Relaxed structures: Pm-3m ScAl3(100) on Fm-3m NaBr(100)

1 cell of ScAl3(100) on 1 of NaBr(100), with [001] along [011]; the film is strained by +2.1% and +2.1% in the plane and −1.1% along its normal. The learned potential PET-MAD placed the film on the substrate, for up to three pairs of terminations. DFT then relaxed up to 6 Å on each side of the interface, with the rest of the substrate held and the rest of the film rigid, and the same atoms of each slab alone.

The interface (9 Al, 7 Br, 7 Na and 3 Sc atoms), relaxed in r2SCAN+rVV10:
26
Lattice="4.165 0 0 0 4.165 0 0 0 44.8" pbc="T T F"
Br 2.084 2.077 6.985
Na 0.003 4.162 7.114
Na 2.091 2.085 9.976
Br 0 4.162 10.013
Na 0 0 12.946
Br 2.083 2.083 12.946
Br 0 0 15.891
Na 2.083 2.083 15.891
Na 0 0 18.836
Br 2.083 2.083 18.836
Br 4.154 0.001 21.798
Na 2.072 2.083 21.765
Br 2.055 2.086 24.719
Na 4.138 0.004 24.773
Sc 2.05 2.084 27.591
Al 4.133 0.002 27.884
Al 2.05 0.002 29.695
Al 4.132 2.084 29.695
Al 4.132 0.002 31.734
Sc 2.049 2.084 31.736
Al 2.047 0.001 33.767
Al 4.133 2.085 33.765
Al 4.131 0.003 35.83
Sc 2.047 2.083 35.766
Al 4.13 2.087 37.827
Al 2.051 4.163 37.827

The strained slab of Pm-3m ScAl3(100) alone (9 Al and 3 Sc atoms), relaxed in r2SCAN+rVV10:
12
Lattice="4.165 0 0 0 4.165 0 0 0 24" pbc="T T F"
Sc 2.039 2.08 6.933
Al 4.121 4.162 7.032
Al 4.122 2.08 8.947
Al 2.039 4.162 8.947
Sc 2.039 2.079 10.974
Al 4.122 4.162 10.981
Al 4.124 2.081 13
Al 2.037 4.161 13.001
Sc 2.038 2.078 15.001
Al 4.122 4.163 15.064
Al 4.12 2.082 17.062
Al 2.042 4.158 17.061

The interface (9 Al, 7 Br, 7 Na and 3 Sc atoms), relaxed in r2SCAN+rVV10:
26
Lattice="4.165 0 0 0 4.165 0 0 0 44.8" pbc="T T F"
Br 2.084 2.077 6.954
Na 0.003 4.162 7.083
Na 2.091 2.085 9.945
Br 0 4.162 9.982
Na 0 0 12.915
Br 2.083 2.083 12.915
Br 0 0 15.86
Na 2.083 2.083 15.86
Na 0 0 18.805
Br 2.083 2.083 18.805
Br 0.001 0 21.705
Na 2.083 2.082 21.714
Na 0.001 0.004 24.618
Br 2.083 2.085 24.619
Al 2.085 2.061 27.87
Al 0.003 4.147 27.952
Al 0.003 2.062 29.897
Sc 2.085 4.144 29.961
Al 2.085 2.062 31.988
Al 0.003 4.144 31.997
Al 0.004 2.063 34.021
Sc 2.085 4.144 34.01
Al 2.086 2.063 36.067
Al 0.004 4.148 36.066
Sc 2.085 4.145 38.048
Al 0.004 2.063 38.062

The strained slab of Pm-3m ScAl3(100) alone (9 Al and 3 Sc atoms), relaxed in r2SCAN+rVV10:
12
Lattice="4.165 0 0 0 4.165 0 0 0 24" pbc="T T F"
Al 2.092 2.052 6.912
Al 0.009 4.135 6.912
Al 0.009 2.052 8.906
Sc 2.091 4.134 8.969
Al 2.092 2.051 11.002
Al 0.009 4.134 11.002
Al 0.01 2.053 13.023
Sc 2.091 4.133 13.012
Al 2.092 2.052 15.069
Al 0.01 4.137 15.068
Sc 2.092 4.134 17.05
Al 0.01 2.053 17.064
